Relaxed structures: amorphous SiO2/HfO2 with an oxide layer of 75% Te and 25% Mo

Each slab has the added oxide between SiO2 below and HfO2 above. Learned potentials melted, quenched and relaxed it. DFT then relaxed only its middle, for up to 12 steps.

A slab (Hf24Mo2O114Si24Te6), relaxed in r2SCAN:
170
Lattice="10.5 0 0 0 10.5 0 0 0 30" pbc="T T F"
O 3.967 4.629 5.019
O 3.258 1.998 5.254
O 1.226 3.705 5.31
O 4.621 7.228 5.352
Si 2.859 3.557 5.614
O 6.643 5.344 5.682
Si 5.016 5.669 5.766
O 6.356 9.007 6.016
O 9.648 1.973 6.082
O 9.304 4.615 6.062
O 8.404 7.239 6.12
O 3.869 9.921 6.071
O 8.76 9.915 6.243
Si 10.417 3.417 6.293
Si 4.815 8.59 6.286
Si 8.084 5.656 6.447
Si 3.644 0.997 6.501
Si 7.81 8.662 6.648
Si 8.967 0.831 7.031
O 5.014 1.647 7.09
O 2.965 3.715 7.225
O 4.716 5.544 7.344
O 2.458 1.23 7.643
O 7.546 1.38 7.589
O 0.539 3.223 7.811
O 4.599 8.04 7.815
O 2.336 6.853 7.999
O 8.011 5.58 8.075
Si 6.07 1.26 8.237
Si 2.073 2.758 8.178
Si 3.93 6.607 8.242
O 9.85 0.458 8.326
O 7.625 8.585 8.281
O 5.637 10.237 8.605
O 10.43 6.488 8.799
O 0.984 8.976 8.891
Si 1.237 7.375 9.078
Si 9.064 5.829 9.285
Si 6.43 8.927 9.335
Si 0.114 10.189 9.493
O 6.108 2.207 9.555
O 2.188 2.974 9.786
O 9.598 4.395 9.778
O 4.011 6.047 9.751
O 5.947 7.493 9.945
O 1.1 0.711 10.252
O 8.538 6.653 10.594
O 1.723 7.136 10.592
O 9.534 9.718 10.594
O 6.914 9.541 10.747
Si 1.329 2.158 10.898
Si 5.047 6.513 10.903
Si 6.818 2.365 11.005
O 7.948 1.243 11.277
O 7.754 3.654 11.283
Si 9.341 3.939 11.293
Si 8.226 10.177 11.413
O 10.419 2.741 11.482
O 5.509 5.217 11.743
O 4.381 7.486 12.033
O 5.618 2.471 12.077
Si 9.118 6.662 12.141
Si 1.488 7.625 12.126
O 2.165 1.971 12.292
O 10.372 7.666 12.308
O 2.212 9.081 12.344
O 9.584 5.112 12.395
Te 4.195 9.146 12.923
O 8.381 9.78 12.956
O 2.053 6.616 13.217
O 8.002 7.176 13.181
Mo 5.247 3.933 13.26
Te 1.2 1.015 13.671
O 3.672 4.783 13.684
O 6.054 8.798 13.796
Si 7.67 8.62 13.881
O 6.63 4.355 14.091
O 2.889 0.474 14.34
O 4.614 2.572 14.459
O 3.623 8.338 14.536
Mo 3.272 6.367 14.741
O 0.905 2.376 14.877
Si 3.941 1.385 15.311
O 5.125 0.278 15.448
O 8.204 8.774 15.39
O 4.796 6.25 15.527
O 2.121 6.179 15.989
Te 5.408 9.061 16.284
O 10.34 0.359 16.526
O 3.018 1.88 16.518
Te 8.998 4.98 16.635
Hf 1.063 1.849 17.028
O 10.353 3.688 17.108
O 7.396 4.214 17.113
Te 1.601 8.9 17.175
Hf 8.858 9.591 17.235
O 3.879 9.393 17.281
O 6.743 9.893 17.328
O 10.373 8.284 17.47
O 1.803 0.011 18.266
O 9.213 5.689 18.37
O 8.502 0.389 18.846
O 2.192 8.03 18.785
O 8.271 8.306 18.844
O 1.306 2.611 18.891
O 5.412 2.991 19.012
O 5.256 5.531 19.038
O 5.191 0.337 19.206
Hf 6.954 4.234 19.246
O 1.724 5.38 19.188
O 5.268 8.321 19.216
O 8.738 3.167 19.271
Te 3.573 4.487 19.316
Hf 0.005 4.274 19.362
Hf 3.595 9.615 19.413
Hf 6.872 9.727 19.506
O 7.225 5.896 20.468
Hf 8.826 7.239 20.502
Hf 8.736 1.621 20.577
Hf 5.216 1.796 20.595
Hf 5.388 6.934 20.598
Hf 1.625 7.01 20.583
O 3.282 0.656 20.706
Hf 1.518 1.62 20.684
O 10.322 5.843 20.673
O 3.541 5.869 20.735
O 10.429 0.58 20.779
O 3.495 3.241 20.913
O 6.983 0.643 20.959
O 0.052 8.301 20.997
O 3.39 8.394 21.046
O 0.086 3.174 21.086
O 6.884 3.187 21.058
O 7.025 8.384 21.104
O 1.73 2.019 22.706
O 5.227 2.021 22.704
O 8.726 2.019 22.701
O 1.73 7.269 22.704
O 5.223 7.27 22.706
O 8.728 7.268 22.701
O 1.731 4.546 22.897
O 5.225 4.547 22.898
O 8.73 4.544 22.896
O 1.731 9.796 22.897
O 5.226 9.798 22.896
O 8.728 9.796 22.896
Hf 3.478 3.429 23.188
Hf 6.977 3.431 23.186
Hf 10.48 3.43 23.184
Hf 3.479 8.679 23.187
Hf 6.977 8.682 23.185
Hf 10.479 8.682 23.183
Hf 1.731 0.765 24.288
Hf 5.229 0.767 24.288
Hf 8.729 0.769 24.285
Hf 1.73 6.016 24.288
Hf 5.227 6.015 24.29
Hf 8.73 6.016 24.285
O 3.482 2.06 24.664
O 6.98 2.061 24.66
O 10.475 2.062 24.658
O 3.477 4.866 24.719
O 6.978 4.866 24.712
O 10.482 4.868 24.711
O 3.478 7.309 24.662
O 6.98 7.307 24.655
O 10.476 7.31 24.654
O 3.479 10.117 24.715
O 6.978 10.118 24.711
O 10.481 10.12 24.709

A slab (Hf24Mo2O114Si24Te6), relaxed in r2SCAN:
170
Lattice="10.5 0 0 0 10.5 0 0 0 31" pbc="T T F"
O 2.502 4.258 5.439
O 5.231 5.897 5.661
O 10.445 3.09 5.857
Si 3.899 4.96 6.088
O 7.493 2.953 6.282
O 7.966 6.501 6.317
O 4.702 3.563 6.416
Si 1.437 3.488 6.452
Si 9.06 3.06 6.797
Si 6.396 6.218 6.805
O 0.376 6.528 6.83
O 2.119 2.193 7.116
O 3.147 6.063 7.061
Si 6.14 3.351 7.165
Si 9.309 6.097 7.2
O 9.16 4.525 7.442
O 6.425 4.864 7.742
O 5.918 7.503 7.66
O 9.197 1.808 7.831
O 1.319 4.409 7.812
Si 1.668 5.991 7.751
O 5.834 2.175 8.234
O 5.696 10.062 8.399
O 3.481 0.656 8.48
O 9.209 6.753 8.649
Si 2.323 1.757 8.668
Si 6.169 8.598 8.82
Si 5.029 0.92 8.899
O 7.749 8.847 9.011
O 0.892 1.212 9.19
O 1.892 6.64 9.231
Si 9.854 1.72 9.313
Si 8.911 7.927 9.634
O 2.978 2.785 9.786
O 9.636 3.169 10.024
O 10.165 8.863 10.033
O 5.294 8.256 10.114
O 9.093 0.671 10.298
O 4.999 1.218 10.496
O 0.228 5.378 10.763
Si 1.567 6.27 10.835
O 8.373 7.14 10.937
Si 3.934 2.315 11.059
Si 9.887 10.028 11.149
Si 10.21 3.95 11.322
O 5.398 6.073 11.386
O 1.534 7.697 11.623
Si 5.277 7.672 11.596
O 4.821 3.507 11.68
O 0.677 0.26 11.759
O 2.438 5.326 11.913
O 0.796 2.943 11.961
O 2.979 1.603 12.159
Si 8.155 7.884 12.342
O 8.99 9.284 12.31
Si 5.346 4.835 12.425
O 3.985 8.164 12.421
O 6.572 8.24 12.406
Si 1.386 1.531 12.479
O 9.219 4.31 12.545
Si 2.427 8.12 12.943
O 6.778 4.667 13.135
Si 8.265 5.14 13.544
O 8.475 6.767 13.469
O 4.344 5.27 13.597
Si 2.745 5.398 13.554
O 2.009 9.468 13.66
O 2.293 6.882 14
O 1.09 1.462 14.067
O 2.169 4.337 14.671
Te 5.923 9.174 15.006
O 8.493 4.748 15.103
O 10.065 9.885 15.087
Te 1.374 0.012 15.306
O 7.439 10.293 15.274
O 4.423 4.156 15.86
O 4.407 10.069 15.871
O 8.44 2.299 15.993
Si 2.857 3.7 16.047
O 2.76 2.091 16.206
O 0.164 5.812 16.193
Mo 8.973 0.581 16.258
Te 9.808 4.002 16.29
O 5.997 7.978 16.39
O 0.181 1.14 16.673
O 1.628 8.191 16.734
Te 5.926 3.63 16.89
Mo 0.45 7.131 17.431
O 2.39 4.062 17.598
Te 4.194 9.059 17.595
O 9.522 8.002 17.708
O 8.421 0.08 17.782
O 5.072 2.252 17.796
O 9.058 4.487 17.915
O 5.698 4.967 18.126
O 2.833 10.415 18.071
Hf 3.074 2.038 18.275
O 5.621 9.979 18.31
O 1.029 6.377 19
O 1.429 1.576 19.574
O 3.762 3.516 19.825
O 4.008 6.127 19.934
O 7.43 6.106 19.942
O 4.045 0.992 19.993
O 7.411 3.571 19.95
O 0.453 4.007 20.042
Hf 9.043 4.811 20.037
Hf 2.289 4.991 20.013
O 3.943 8.917 20.048
O 7.484 8.891 20.037
O 0.763 9.006 19.963
O 7.454 0.835 20.093
Te 9.017 10.179 20.093
Hf 5.73 5.009 20.167
Hf 5.704 10.231 20.334
Hf 2.305 10.266 20.294
O 9.456 6.498 21.262
O 9.46 1.232 21.404
Hf 0.654 2.455 21.386
Hf 3.984 2.349 21.537
Hf 7.494 2.334 21.505
O 2.101 6.441 21.491
Hf 3.974 7.517 21.49
Hf 7.511 7.488 21.455
Hf 0.565 7.727 21.471
O 5.742 6.457 21.712
O 5.732 1.236 21.801
O 2.239 1.164 21.869
O 9.152 3.747 21.877
O 2.289 3.791 21.879
O 5.667 3.758 21.866
O 5.726 8.948 21.938
O 9.235 9.056 21.851
O 2.293 8.975 21.997
O 0.492 2.624 23.585
O 3.989 2.624 23.585
O 7.492 2.626 23.584
O 0.493 7.874 23.587
O 3.991 7.874 23.588
O 7.495 7.875 23.587
O 0.498 5.151 23.782
O 3.996 5.15 23.781
O 7.497 5.153 23.779
O 0.496 10.4 23.781
O 3.995 10.4 23.781
O 7.496 10.401 23.778
Hf 2.246 4.036 24.071
Hf 5.747 4.037 24.069
Hf 9.246 4.038 24.069
Hf 2.245 9.286 24.073
Hf 5.745 9.288 24.07
Hf 9.245 9.287 24.071
Hf 0.496 1.373 25.169
Hf 3.997 1.373 25.169
Hf 7.497 1.373 25.168
Hf 0.498 6.622 25.171
Hf 3.998 6.621 25.171
Hf 7.498 6.622 25.171
O 2.242 2.666 25.544
O 5.743 2.667 25.54
O 9.243 2.667 25.54
O 2.243 7.915 25.546
O 5.744 7.917 25.543
O 9.246 7.917 25.544
O 2.247 0.224 25.595
O 5.748 0.225 25.594
O 9.246 0.225 25.595
O 2.249 5.474 25.596
O 5.749 5.475 25.595
O 9.247 5.475 25.595

A slab (Hf24Mo2O114Si24Te6), relaxed in r2SCAN:
170
Lattice="10.5 0 0 0 10.5 0 0 0 30" pbc="T T F"
O 4.016 4.548 5.148
O 9.2 5.596 5.219
O 5.059 8.904 5.228
O 1.372 5.433 5.267
O 3.246 7.139 5.327
O 6.581 5.103 5.354
O 7.426 7.683 5.393
O 5.934 2.507 5.511
O 7.062 10.428 5.466
O 8.515 2.015 5.614
O 2.529 9.743 5.606
Si 2.9 5.617 5.735
O 0.161 3.307 5.787
Si 5.436 4.038 5.819
Si 7.759 6.128 5.802
O 0.315 0.647 5.917
Si 0.003 4.905 5.941
Si 3.629 8.592 5.899
Si 6.535 8.962 5.894
Si 7.073 1.446 6.045
Si 9.963 1.967 6.317
Si 1.467 10.311 6.69
O 5.168 4.098 7.434
O 2.956 5.472 7.36
O 7.894 6.068 7.413
O 0.84 8.974 7.409
O 10.377 5.223 7.539
O 3.792 8.636 7.535
O 6.391 8.9 7.533
O 7.075 1.338 7.663
O 2.117 0.875 7.764
O 9.82 1.981 7.937
O 5.305 6.587 7.894
O 4.625 1.343 8.243
Si 4.356 5.309 8.158
Si 5.158 8.145 8.276
Si 9.157 5.873 8.392
O 9.603 7.457 8.665
Si 0.001 8.789 8.785
Si 6.054 1.328 8.883
Si 3.199 1.127 8.953
O 9.638 10.156 9.004
Si 9.721 1.225 9.372
O 3.026 2.574 9.668
O 3.877 5.08 9.671
O 6.155 2.572 9.938
O 8.911 5.318 9.906
O 5.176 8.05 9.885
O 6.108 10.497 9.869
O 3.406 -0.001 10.088
O 0.986 8.745 10.07
O 8.438 1.592 10.274
O 0.434 1.756 10.327
Si 3.121 3.924 10.507
O 1.573 4.121 10.995
Si 7.201 2.163 11.121
O 7.489 7.178 11.067
Si 5.936 7.551 11.233
Si 8.838 6.278 11.267
Te 4.992 0.014 11.458
Si 0.838 2.752 11.538
O 10.178 7.108 11.496
Si 0.4 8.57 11.583
O 4.048 3.906 11.869
O 5.171 6.331 11.944
O 9.738 9.644 11.941
O 7.547 3.414 12.023
O 6.506 1.107 12.152
O 5.775 8.897 12.154
O 2.006 1.943 12.367
O 10.127 3.183 12.513
O 8.754 5.462 12.671
O 1.553 8.633 12.701
Si 4.467 5.178 12.816
Si 8.733 3.885 13.008
O 3.006 5.791 13.338
Te 3.269 1.927 13.786
Te 9.057 10.129 13.811
O 0.223 0.589 13.96
O 5.294 4.669 14.072
O 3.088 0.132 14.159
O 8.414 3.528 14.539
Hf 1.465 9.38 14.553
O 10.002 8.745 14.714
Te 2.187 5.931 15.034
O 2.087 2.651 15.091
O 2.493 7.733 15.25
O 8.524 0.78 15.425
O 5.667 1.283 15.467
Hf 7.531 2.388 15.95
Te 5.565 5.618 15.97
Te 0.565 1.738 16.069
O 3.59 5.249 16.074
O 1.34 0.08 16.334
O 6.152 3.977 16.565
Mo 5.247 0.505 17.045
O 4.741 9.32 17.156
O 8.611 2.661 17.569
O 1.286 2.456 17.677
O 5.195 6.419 17.723
O 1.249 7.459 17.732
O 6.754 0.723 17.844
O 4.184 1.679 17.913
Hf 4.707 7.795 19.018
O 2.976 9.289 19.22
O 0.048 9.473 19.172
O 3.191 4.101 19.329
Mo 1.329 8.173 19.254
O 10.094 4.176 19.374
O 6.367 8.752 19.373
Hf 8.558 2.687 19.521
O 6.582 3.5 19.547
Hf 1.358 3.014 19.552
Hf 4.666 2.65 19.659
O 2.873 6.989 19.899
O 10.426 1.741 20.244
O 8.096 0.88 20.297
O 2.762 1.749 20.364
O 0.414 7.027 20.354
O 5.158 0.94 20.539
O 8.167 6.25 20.546
O 5.152 6.309 20.487
Hf 6.647 10.004 20.811
Hf 6.671 5.078 20.906
Hf 3.284 5.338 20.903
Hf 9.901 5.407 20.921
Hf 3.252 10.389 20.931
Hf 9.952 10.387 20.882
O 1.415 4.322 21.311
O 8.422 3.828 21.408
O 4.792 3.899 21.413
O 4.779 9.109 21.443
O 1.382 9.526 21.39
O 8.431 9.166 21.463
O 3.12 5.165 23.039
O 6.622 5.167 23.038
O 10.121 5.165 23.037
O 6.622 10.416 23.048
O 3.119 10.418 23.05
O 10.119 10.417 23.053
O 3.121 2.637 23.237
O 6.618 2.638 23.238
O 10.119 2.638 23.239
O 3.12 7.891 23.242
O 6.619 7.89 23.242
O 10.12 7.89 23.243
Hf 1.37 3.752 23.52
Hf 4.87 3.751 23.522
Hf 8.369 3.752 23.52
Hf 1.37 9.005 23.535
Hf 4.871 9.003 23.532
Hf 8.37 9.004 23.533
Hf 3.12 1.168 24.632
Hf 6.619 1.166 24.631
Hf 10.118 1.17 24.634
Hf 3.12 6.413 24.624
Hf 6.619 6.413 24.624
Hf 10.119 6.412 24.625
O 1.37 2.313 25.049
O 1.369 5.117 24.994
O 4.871 5.117 24.995
O 8.372 5.118 24.995
O 1.371 10.371 25.009
O 4.874 10.369 25.006
O 8.368 10.371 25.009
O 4.868 2.311 25.053
O 8.368 2.313 25.05
O 1.37 7.557 25.053
O 4.868 7.557 25.054
O 8.368 7.558 25.053

A slab (Hf24Mo2O114Si24Te6), relaxed in r2SCAN:
170
Lattice="10.5 0 0 0 10.5 0 0 0 31" pbc="T T F"
O 6.726 3.791 5.498
O 4.233 2.712 5.568
O 1.91 1.123 5.957
O 9.252 4.657 5.994
Si 5.255 3.833 6.183
O 4.84 5.424 6.162
O 0.233 6.815 6.311
O 0.331 9.541 6.333
Si 3.357 1.663 6.484
Si 7.985 3.82 6.526
O 4.16 0.255 6.712
O 8.288 2.269 6.844
O 8.543 8.26 6.787
Si 10.364 5.351 6.949
Si 10.164 8.204 6.946
Si 1.011 0.326 7.059
O 1.026 4.237 7.092
O 6.202 9.382 7.186
O 4.175 7.852 7.318
Si 4.406 6.244 7.527
Si 4.647 9.438 7.565
O 10.489 1.35 7.764
O 2.946 2.609 7.765
O 5.408 3.419 7.78
Si 7.622 9.087 7.839
O 7.623 4.59 7.916
O 3.037 5.492 7.918
Si 8.918 1.454 8.083
Si 2.288 4.052 8.093
O 8.337 10.475 8.176
O 1.908 10.267 8.283
O 9.9 5.67 8.482
O 10.433 8.205 8.56
O 5.475 5.844 8.736
Si 6.268 4.406 8.769
O 4.267 9.809 9.106
O 7.386 8.302 9.225
O 8.599 2.178 9.48
Si 10.288 6.881 9.488
O 1.608 3.812 9.551
Si 2.75 9.943 9.648
O 6.801 3.978 10.232
O 0.881 6.108 10.399
O 2.365 8.562 10.443
Si 8.231 3.252 10.577
Si 0.67 4.51 10.672
O 9.281 7.47 10.655
O 2.789 0.613 10.78
O 9.537 4.182 10.778
Si 7.886 8.3 10.788
O 7.965 9.859 11.442
O 6.913 7.426 11.709
O 7.866 2.216 11.773
O 4.376 7.615 11.959
Si 2.847 8.102 11.961
O 1.25 3.976 12.051
Si 8.373 0.715 12.261
Si 2.961 0.483 12.392
O 9.977 0.741 12.396
O 1.823 7.092 12.7
Si 5.701 7.059 12.744
O 2.807 9.453 12.86
O 4.378 1.036 12.965
O 5.482 5.503 13.081
O 1.828 1.292 13.15
Si 0.336 1.137 13.737
Si 1.256 3.878 13.653
O 7.834 0.994 13.81
O 2.786 3.751 14.108
O 0.138 2.743 14.152
O 0.642 5.284 14.241
O 6.08 7.837 14.164
O 5.576 2.79 14.444
Te 7.615 2.822 14.437
Si 4.76 1.329 14.506
Te 1.605 6.866 14.648
Hf 4.428 4.728 14.711
O 3.417 6.478 14.746
O 8.573 6.811 14.814
O 0.073 0.127 14.926
O 5.798 0.259 15.085
O 3.468 1.339 15.475
O 6.298 5.566 15.604
Mo 7.127 7.12 15.616
O 8.228 9.497 15.93
O 7.752 2.34 16.159
O 4.051 4.322 16.598
O 1.652 5.804 16.619
Te 6.839 0.016 16.681
Hf 10.16 9.745 16.788
O 10.445 7.698 16.917
O 5.8 8.95 16.864
O 1.764 10.107 16.915
Te 2.442 1.315 17.085
O 9.652 4.908 17.378
O 7.677 7.146 17.387
O 9.94 1.146 17.471
Mo 0.248 6.136 17.798
O 3.56 7.496 17.858
Hf 3.398 5.521 18.014
O 3.866 0.721 18.165
Hf 4.541 9.033 18.505
O 9.225 9.235 18.616
Te 9.281 2.332 18.754
O 1.605 5.568 19.094
O 4.897 5.463 19.183
O 6.002 0.104 19.262
Hf 8.041 7.486 19.312
O 0.487 2.681 19.415
O 10.017 6.724 19.53
O 5.991 7.963 19.504
O 1.241 9.834 19.702
O 6.237 2.957 19.774
O 3.182 3.106 19.881
O 8.789 1.087 20.063
Hf 4.633 1.627 20.074
O 7.369 5.743 20.265
O 4.03 9.557 20.414
Hf 9.906 9.91 20.482
Hf 5.014 6.421 20.85
O 8.18 8.835 20.894
Te 7.184 3.967 21.019
Hf 1.175 6.382 21.037
O 3.073 6.831 20.952
Hf 1.635 2.696 21.117
Hf 6.324 9.695 21.089
O 3.042 1.196 21.41
Hf 2.29 9.854 21.362
O 0.504 0.888 21.675
O 5.67 1.01 21.714
O 0.724 4.53 21.659
O 5.536 4.595 21.74
O 0.537 8.266 21.663
O 5.55 8.063 21.875
O 1.688 2.828 23.379
O 6.938 2.83 23.378
O 1.685 6.318 23.38
O 6.936 6.32 23.38
O 1.683 9.819 23.376
O 6.933 9.824 23.375
O 4.41 2.82 23.579
O 9.659 2.822 23.573
O 4.408 6.318 23.579
O 9.658 6.321 23.576
O 4.405 9.816 23.573
O 9.657 9.822 23.567
Hf 0.271 1.072 23.858
Hf 5.519 1.068 23.86
Hf 0.274 4.571 23.863
Hf 5.524 4.57 23.866
Hf 0.27 8.071 23.859
Hf 5.519 8.068 23.862
Hf 2.935 2.818 24.966
Hf 8.186 2.82 24.962
Hf 2.934 6.316 24.968
Hf 8.185 6.321 24.965
Hf 2.933 9.814 24.963
Hf 8.185 9.82 24.959
O 1.637 1.072 25.332
O 6.888 1.074 25.332
O 1.641 4.571 25.341
O 6.891 4.573 25.342
O 1.637 8.067 25.335
O 6.889 8.075 25.333
O 4.078 1.063 25.386
O 9.33 1.068 25.384
O 4.083 4.566 25.392
O 9.333 4.569 25.386
O 4.079 8.068 25.39
O 9.33 8.074 25.384

A slab (Hf24Mo2O114Si24Te6), relaxed in r2SCAN:
170
Lattice="10.5 0 0 0 10.5 0 0 0 31" pbc="T T F"
O 2.177 1.953 5.289
O 4.917 3.121 5.551
O 10.025 1.533 5.707
O 7.594 2.522 5.803
O 1.139 9.95 5.809
O 7.888 10.375 5.936
Si 1.027 1.058 6.067
Si 3.613 2.255 6.062
O 4.228 0.771 6.236
O 7.317 7.693 6.333
Si 8.544 1.323 6.352
Si 6.32 3.353 6.388
O 6.665 4.953 6.395
O 0.892 7.412 6.548
O 9.104 5.886 6.669
O 3.289 8.769 6.687
O 0.946 4.78 6.89
Si 1.653 8.799 6.856
Si 7.343 9.203 6.936
Si 7.544 6.204 6.976
Si 0.102 6.146 7.197
Si 4.272 9.977 7.206
O 5.803 9.532 7.328
O 3.107 3.1 7.362
O 1.308 1.248 7.673
O 6.145 2.661 7.866
Si 2.081 4.221 7.897
O 8.712 1.345 7.996
O 8.376 9.32 8.216
O 3.034 5.487 8.253
O 1.35 9.315 8.398
O 3.615 0.023 8.591
O 7.179 6.339 8.555
Si 2.012 0.276 8.784
O 10.498 6.438 8.777
Si 8.544 0.18 9.12
O 1.424 3.72 9.284
Si 5.833 2.971 9.439
O 5.139 4.422 9.509
Si 3.919 5.471 9.588
O 4.613 6.896 9.571
Si 6.213 6.953 9.676
O 6.378 8.534 9.656
O 7.255 0.291 10.121
O 9.756 0.202 10.21
O 1.893 0.931 10.224
O 4.781 1.958 10.16
O 7.197 2.949 10.329
Si 10.468 6.699 10.398
Si 1.574 4.357 10.774
O 2.951 5.217 10.847
O 9.038 7.181 10.936
Si 6.498 9.552 10.861
O 1.021 7.805 11.021
O 0.302 5.273 11.088
O 6.651 6.384 11.111
O 5.098 10.105 11.421
Si 4.805 1.19 11.599
Si 1.945 1.585 11.697
Si 9.76 0.427 11.842
O 1.683 3.156 11.801
Si 7.377 2.561 11.913
Si 7.788 7.203 11.947
O 7.27 8.764 12.057
O 8.635 1.549 12.2
O 0.686 0.928 12.436
O 3.383 1.276 12.352
O 6.028 1.818 12.448
O 9.742 9.467 12.591
O 7.489 3.952 12.69
Te 0.945 8.452 12.884
O 7.812 6.444 13.368
O 5.319 5.575 13.463
Si 6.852 5.113 13.624
O 0.081 7.11 13.701
Te 4.881 7.53 14.039
O 3.099 7.303 14.27
O 10.09 4.32 14.815
O 6.953 4.479 15.129
O 5.035 9.245 15.249
Te 9.044 10.432 15.646
Te 0.415 5.672 15.729
O 5.724 6.871 15.721
O 0.345 9.895 15.773
O 3.07 0.484 16.019
O 9.083 6.259 16.195
Te 8.257 4.28 16.47
Mo 4.477 10.29 16.64
O 5.673 1.089 16.717
O 9.13 1.41 16.769
O 8.411 9.116 16.784
O 0.264 4.777 17.438
O 4.113 8.175 17.427
Mo 5.326 6.905 17.503
O 4.283 5.41 17.593
O 7.284 5.532 17.646
Te 1.277 9.29 17.617
O 0.224 7.752 17.691
Hf 8.678 7.474 17.955
O 7.275 2.956 18.054
O 6.675 7.93 18.203
O 3.854 2.734 18.538
O 0.061 10.366 18.61
O 4.255 10.465 18.558
Hf 5.584 1.731 18.836
Hf 9.126 1.623 18.853
O 7.337 0.472 19
O 0.471 2.486 18.981
Hf 0.227 4.331 19.384
Hf 3.971 4.453 19.383
O 9.073 5.961 19.434
Hf 7.279 4.514 19.545
O 1.989 8.854 19.517
O 2.079 5.329 19.555
O 5.544 6.052 19.561
O 8.895 3.391 19.935
O 8.929 8.561 19.852
O 5.699 3.443 20.069
O 5.537 8.79 20.407
Hf 3.741 9.801 20.511
Hf 7.3 9.736 20.584
Hf 0.362 9.758 20.634
O 5.39 0.822 20.733
O 9.214 0.638 20.756
O 2.021 0.476 20.923
Hf 2.028 6.512 21.229
Hf 9.055 6.801 21.302
O 0.273 5.137 21.415
O 3.798 5.166 21.44
Hf 5.503 6.958 21.366
O 0.394 7.802 21.422
O 3.555 7.819 21.39
O 7.373 5.239 21.46
O 7.362 7.798 21.697
O 0.323 2.468 22.359
O 3.776 2.483 22.351
O 7.32 2.471 22.364
O 7.308 10.442 22.529
O 0.227 10.394 22.602
O 3.873 10.389 22.562
Hf 5.537 1.509 22.737
Hf 2.061 1.469 22.77
Hf 9.068 1.5 22.774
O 2.042 5.92 23.183
O 5.543 5.919 23.177
O 9.056 5.915 23.182
Hf 0.313 4.382 23.381
Hf 3.813 4.385 23.38
Hf 7.318 4.383 23.38
O 5.552 8.491 23.848
O 2.062 3.396 23.878
O 5.563 3.399 23.877
O 9.062 3.392 23.887
O 2.046 8.49 23.86
O 9.046 8.486 23.862
Hf 0.292 9.588 24.407
Hf 3.794 9.591 24.397
Hf 7.295 9.59 24.408
O 2.052 0.426 24.562
O 5.551 0.426 24.564
O 9.053 0.422 24.58
Hf 2.049 6.822 24.988
Hf 5.55 6.827 24.983
Hf 9.053 6.819 24.99
O 0.303 5.568 25.127
O 3.803 5.572 25.12
O 7.303 5.574 25.118
O 0.298 8.008 25.708
O 3.805 8.013 25.7
O 7.292 8.011 25.708
